Relaxed structures: P-6m2 NbN(10-12) on I-4 ZnAl2Te4(100)

4 cells of NbN(10-12) on 1 of ZnAl2Te4(100), with [1-210] along [010]; the film is strained by +1.9% and +1.0% in the plane and −0.6% along its normal. The learned potential PET-MAD placed the film on the substrate, for up to three pairs of terminations. DFT then relaxed up to 6 Å on each side of the interface, with the rest of the substrate held and the rest of the film rigid, and the same atoms of each slab alone.

The interface (12 Al, 40 N, 40 Nb, 24 Te and 6 Zn atoms), relaxed in r2SCAN+rVV10:
122
Lattice="6.006 0 0 0 11.8358 0 0 0 44.8" pbc="T T F"
Te 4.556 7.337 6.947
Te 1.445 10.41 7.03
Al 5.968 8.815 8.452
Zn 3.402 6.426 8.975
Al 2.594 11.357 9.044
Te 1.428 1.603 10.052
Te 4.589 4.353 10.083
Te 1.482 7.556 10.283
Te 4.514 10.209 10.274
Zn 6.002 0.029 11.692
Al 3.015 2.972 11.683
Al 0.005 5.905 11.678
Te 4.437 7.488 13.092
Te 1.59 10.266 13.112
Te 1.413 4.348 13.248
Te 4.572 1.57 13.268
Al 3.003 0 14.682
Zn 3.003 5.918 14.682
Al 0 8.877 14.682
Te 1.434 1.57 16.095
Te 4.593 4.348 16.115
Te 1.569 7.488 16.271
Te 4.416 10.266 16.251
Zn 0 0 17.685
Al 3.003 2.959 17.685
Al 0 5.918 17.685
Te 4.437 7.488 19.098
Te 1.59 10.266 19.118
Te 4.572 1.57 19.274
Te 1.413 4.348 19.254
Al 0.019 8.873 20.647
Al 2.884 0.085 20.719
Zn 3.079 5.843 20.742
Te 4.896 4.252 22.002
Te 4.287 10.167 22.111
Te 1.565 1.681 22.345
Te 1.479 7.475 22.258
Al 3.828 2.253 23.544
Al 5.78 5.978 23.816
Te 2.521 5.083 24.494
Zn 4.695 10.942 24.534
Te 1.49 10.536 24.688
Nb 1.54 1.245 25.826
Nb 4.456 1.284 26.038
Nb 4.255 6.938 25.974
Nb 1.292 7.065 26.005
N 5.971 2.527 26.841
N 2.942 2.491 26.931
N 2.897 8.376 26.853
N 5.867 8.39 26.855
Nb 5.934 4.639 27.112
Nb 2.95 10.597 27.076
Nb 5.92 10.597 27.084
Nb 2.99 4.632 27.171
N 1.442 0.243 27.873
N 1.404 6.152 27.939
N 4.443 0.251 27.961
N 4.42 6.141 27.957
Nb 1.441 2.436 28.421
Nb 1.403 8.372 28.407
Nb 4.406 8.368 28.396
Nb 4.452 2.443 28.463
N 5.941 3.926 29.233
N 2.92 9.844 29.206
N 5.931 9.845 29.209
N 2.927 3.906 29.27
Nb 2.931 0.179 29.619
Nb 5.94 0.18 29.617
Nb 2.92 6.105 29.633
Nb 5.93 6.108 29.624
N 1.427 1.64 30.458
N 4.433 1.641 30.48
N 1.42 7.567 30.461
N 4.425 7.573 30.457
Nb 1.427 3.873 30.895
Nb 4.432 3.879 30.902
Nb 1.424 9.79 30.884
Nb 4.428 9.791 30.883
N 2.929 5.327 31.712
N 5.932 5.327 31.712
N 2.929 11.245 31.712
N 5.932 11.245 31.712
Nb 2.927 1.621 32.124
Nb 5.93 1.621 32.124
Nb 2.927 7.539 32.124
Nb 5.93 7.539 32.124
N 1.427 3.069 32.928
N 4.43 3.069 32.928
N 1.427 8.987 32.928
N 4.43 8.987 32.928
Nb 1.426 5.307 33.381
Nb 4.429 5.307 33.381
Nb 1.426 11.225 33.381
Nb 4.429 11.225 33.381
N 2.928 0.831 34.232
N 5.931 0.831 34.232
N 2.928 6.749 34.232
N 5.931 6.749 34.232
Nb 2.927 3.029 34.587
Nb 5.93 3.029 34.587
Nb 2.927 8.947 34.587
Nb 5.93 8.947 34.587
N 1.427 4.489 35.345
N 4.43 4.489 35.345
N 1.427 10.407 35.345
N 4.43 10.407 35.345
Nb 1.428 0.847 35.98
Nb 4.431 0.847 35.98
Nb 1.428 6.765 35.98
Nb 4.431 6.765 35.98
N 2.925 2.276 36.578
N 5.928 2.276 36.578
N 2.925 8.194 36.578
N 5.928 8.194 36.578
Nb 2.926 4.388 37.065
Nb 5.929 4.388 37.065
Nb 2.926 10.306 37.065
Nb 5.929 10.306 37.065
N 1.424 5.381 37.788
N 4.427 5.381 37.788
N 1.424 11.299 37.788
N 4.427 11.299 37.788

The strained slab of P-6m2 NbN(10-12) alone (40 N and 40 Nb atoms), relaxed in r2SCAN+rVV10:
80
Lattice="6.006 0 0 0 11.8358 0 0 0 25.6" pbc="T T F"
Nb 1.519 0.849 6.922
Nb 4.52 0.849 6.922
Nb 1.518 6.767 6.922
Nb 4.521 6.767 6.922
N 0.017 2.308 7.73
N 3.02 2.307 7.73
N 0.017 8.225 7.73
N 3.02 8.225 7.73
Nb 0.017 4.518 8.004
Nb 3.02 4.518 8.004
Nb 0.017 10.435 8.004
Nb 3.02 10.436 8.004
N 1.518 0.088 8.87
N 4.521 0.088 8.87
N 1.518 6.006 8.87
N 4.521 6.006 8.87
Nb 1.518 2.294 9.3
Nb 4.521 2.294 9.3
Nb 1.518 8.212 9.3
Nb 4.521 8.212 9.3
N 0.017 3.769 10.121
N 3.02 3.769 10.121
N 0.017 9.687 10.121
N 3.02 9.687 10.121
Nb 0.017 0.029 10.531
Nb 3.02 0.029 10.531
Nb 0.017 5.947 10.531
Nb 3.02 5.947 10.531
N 1.518 1.494 11.365
N 4.521 1.494 11.365
N 1.518 7.412 11.365
N 4.521 7.412 11.365
Nb 1.518 3.717 11.784
Nb 4.521 3.717 11.784
Nb 1.518 9.635 11.784
Nb 4.521 9.635 11.784
N 0.018 5.174 12.61
N 3.021 5.174 12.61
N 0.018 11.092 12.61
N 3.021 11.092 12.61
Nb 0.016 1.468 13.023
Nb 3.019 1.468 13.023
Nb 0.016 7.386 13.023
Nb 3.019 7.386 13.023
N 1.518 2.917 13.827
N 4.521 2.917 13.827
N 1.518 8.835 13.827
N 4.521 8.835 13.827
Nb 1.518 5.155 14.28
Nb 4.521 5.155 14.28
Nb 1.518 11.072 14.28
Nb 4.521 11.072 14.28
N 0.017 0.678 15.131
N 3.02 0.678 15.131
N 0.017 6.596 15.131
N 3.02 6.596 15.131
Nb 0.016 2.877 15.486
Nb 3.019 2.877 15.486
Nb 0.016 8.794 15.486
Nb 3.019 8.794 15.486
N 1.519 4.336 16.243
N 4.522 4.336 16.243
N 1.519 10.254 16.243
N 4.522 10.254 16.243
Nb 1.52 0.695 16.878
Nb 4.523 0.695 16.878
Nb 1.52 6.613 16.878
Nb 4.523 6.613 16.878
N 0.013 2.124 17.477
N 3.016 2.124 17.477
N 0.013 8.041 17.477
N 3.016 8.041 17.477
Nb 0.014 4.236 17.963
Nb 3.017 4.236 17.963
Nb 0.014 10.154 17.963
Nb 3.017 10.154 17.963
N 1.516 5.229 18.686
N 4.519 5.229 18.686
N 1.516 11.147 18.686
N 4.519 11.147 18.686

The interface (12 Al, 40 N, 40 Nb, 24 Te and 6 Zn atoms), relaxed in r2SCAN+rVV10:
122
Lattice="6.006 0 0 0 11.8358 0 0 0 44.8" pbc="T T F"
Te 4.556 7.337 6.822
Te 1.445 10.41 6.905
Al 5.968 8.815 8.327
Zn 3.402 6.426 8.85
Al 2.594 11.357 8.919
Te 1.428 1.603 9.927
Te 4.589 4.353 9.958
Te 4.514 10.209 10.149
Te 1.482 7.556 10.158
Zn 6.002 0.029 11.567
Al 3.015 2.972 11.559
Al 0.005 5.905 11.553
Te 4.437 7.488 12.967
Te 1.59 10.266 12.987
Te 4.572 1.57 13.144
Te 1.413 4.348 13.123
Al 3.003 0 14.557
Zn 3.003 5.918 14.557
Al 0 8.877 14.557
Te 1.434 1.57 15.97
Te 4.593 4.348 15.99
Te 1.569 7.488 16.147
Te 4.416 10.266 16.126
Zn 0 0 17.56
Al 3.003 2.959 17.56
Al 0 5.918 17.56
Te 4.437 7.488 18.973
Te 1.59 10.266 18.993
Te 4.572 1.57 19.15
Te 1.413 4.348 19.129
Al 2.95 0.054 20.536
Al 5.992 8.872 20.464
Zn 2.976 5.951 20.753
Te 4.335 10.149 22.009
Te 1.877 1.787 22.115
Te 1.421 7.681 22.22
Zn 0.038 0.156 22.303
Te 4.734 4.524 22.477
Al 5.671 6.473 24.025
Te 4.873 0.864 24.575
Te 2.212 5.593 24.696
Al 3.731 3.298 24.772
N 0.57 2.965 26.624
N 3.561 3.012 26.578
N 0.659 8.693 26.608
N 3.607 8.732 26.598
Nb 0.55 6.816 26.797
Nb 3.677 6.865 26.779
Nb 0.613 1.056 26.868
Nb 3.516 0.956 26.957
N 2.098 5.541 27.836
N 5.099 5.505 27.813
N 2.091 11.425 27.822
N 5.084 11.423 27.811
Nb 5.121 3.308 28.028
Nb 2.099 9.247 28.026
Nb 5.105 9.202 28.046
Nb 2.088 3.284 28.062
N 0.597 1.815 28.966
N 3.601 1.816 28.951
N 0.578 7.775 28.998
N 3.611 7.772 28.972
Nb 0.595 5.555 29.361
Nb 3.591 5.56 29.353
Nb 0.581 11.459 29.356
Nb 3.606 11.456 29.378
N 2.096 4.075 30.192
N 5.101 4.071 30.182
N 2.09 9.986 30.175
N 5.099 9.995 30.183
Nb 2.094 1.887 30.593
Nb 5.099 1.888 30.587
Nb 2.095 7.804 30.585
Nb 5.1 7.803 30.595
N 0.593 0.417 31.429
N 3.597 0.423 31.435
N 0.593 6.335 31.433
N 3.599 6.332 31.427
Nb 0.593 4.121 31.836
Nb 3.596 4.121 31.836
Nb 0.593 10.039 31.836
Nb 3.596 10.039 31.836
N 2.096 2.663 32.668
N 5.099 2.663 32.668
N 2.096 8.581 32.668
N 5.099 8.581 32.668
Nb 2.095 0.458 33.078
Nb 5.098 0.458 33.078
Nb 2.095 6.376 33.078
Nb 5.098 6.376 33.078
N 0.594 4.916 33.895
N 3.597 4.916 33.895
N 0.594 10.834 33.895
N 3.597 10.834 33.895
Nb 0.594 2.684 34.344
Nb 3.597 2.684 34.344
Nb 0.594 8.602 34.344
Nb 3.597 8.602 34.344
N 2.096 1.25 35.171
N 5.099 1.25 35.171
N 2.096 7.168 35.171
N 5.099 7.168 35.171
Nb 2.096 4.94 35.56
Nb 5.099 4.94 35.56
Nb 2.096 10.858 35.56
Nb 5.099 10.858 35.56
N 0.594 3.475 36.378
N 3.597 3.475 36.378
N 0.594 9.393 36.378
N 3.597 9.393 36.378
Nb 0.595 1.241 36.898
Nb 3.598 1.241 36.898
Nb 0.595 7.159 36.898
Nb 3.598 7.159 36.898
N 2.094 5.747 37.544
N 5.097 5.747 37.544
N 2.094 11.665 37.544
N 5.097 11.665 37.544
Nb 2.098 3.765 38.004
Nb 5.101 3.765 38.004
Nb 2.098 9.682 38.004
Nb 5.101 9.682 38.004

The strained slab of P-6m2 NbN(10-12) alone (40 N and 40 Nb atoms), relaxed in r2SCAN+rVV10:
80
Lattice="6.006 0 0 0 11.8358 0 0 0 25.6" pbc="T T F"
N 0.593 2.88 7.091
N 3.596 2.88 7.091
N 0.593 8.798 7.091
N 3.596 8.798 7.091
Nb 0.594 1.029 7.426
Nb 3.596 1.029 7.426
Nb 0.593 6.947 7.426
Nb 3.596 6.947 7.426
N 2.095 5.519 8.329
N 5.098 5.519 8.329
N 2.095 11.437 8.329
N 5.098 11.437 8.329
Nb 2.095 3.301 8.527
Nb 5.098 3.301 8.527
Nb 2.095 9.219 8.527
Nb 5.098 9.219 8.527
N 0.593 1.805 9.458
N 3.596 1.805 9.458
N 0.593 7.723 9.458
N 3.596 7.723 9.458
Nb 0.593 5.518 9.867
Nb 3.596 5.518 9.867
Nb 0.593 11.436 9.867
Nb 3.596 11.436 9.867
N 2.095 4.046 10.685
N 5.098 4.046 10.685
N 2.095 9.964 10.685
N 5.098 9.964 10.685
Nb 2.095 1.863 11.083
Nb 5.098 1.863 11.083
Nb 2.095 7.781 11.083
Nb 5.098 7.781 11.083
N 0.593 0.397 11.934
N 3.596 0.397 11.934
N 0.593 6.315 11.934
N 3.596 6.315 11.934
Nb 0.593 4.096 12.333
Nb 3.596 4.096 12.333
Nb 0.593 10.014 12.333
Nb 3.596 10.014 12.333
N 2.096 2.637 13.166
N 5.099 2.637 13.166
N 2.096 8.555 13.166
N 5.099 8.555 13.166
Nb 2.095 0.433 13.576
Nb 5.098 0.433 13.576
Nb 2.095 6.35 13.576
Nb 5.098 6.35 13.576
N 0.594 4.891 14.393
N 3.597 4.891 14.393
N 0.594 10.809 14.393
N 3.597 10.809 14.393
Nb 0.593 2.659 14.842
Nb 3.596 2.659 14.842
Nb 0.593 8.577 14.842
Nb 3.596 8.577 14.842
N 2.095 1.225 15.669
N 5.098 1.225 15.669
N 2.095 7.143 15.669
N 5.098 7.143 15.669
Nb 2.095 4.915 16.058
Nb 5.098 4.915 16.058
Nb 2.095 10.833 16.058
Nb 5.098 10.833 16.058
N 0.594 3.45 16.875
N 3.597 3.45 16.875
N 0.594 9.367 16.875
N 3.597 9.367 16.875
Nb 0.595 1.216 17.396
Nb 3.598 1.216 17.396
Nb 0.595 7.134 17.396
Nb 3.598 7.134 17.396
N 2.094 5.722 18.042
N 5.097 5.722 18.042
N 2.094 11.64 18.042
N 5.097 11.64 18.042
Nb 2.097 3.739 18.501
Nb 5.1 3.739 18.501
Nb 2.097 9.657 18.501
Nb 5.1 9.657 18.501
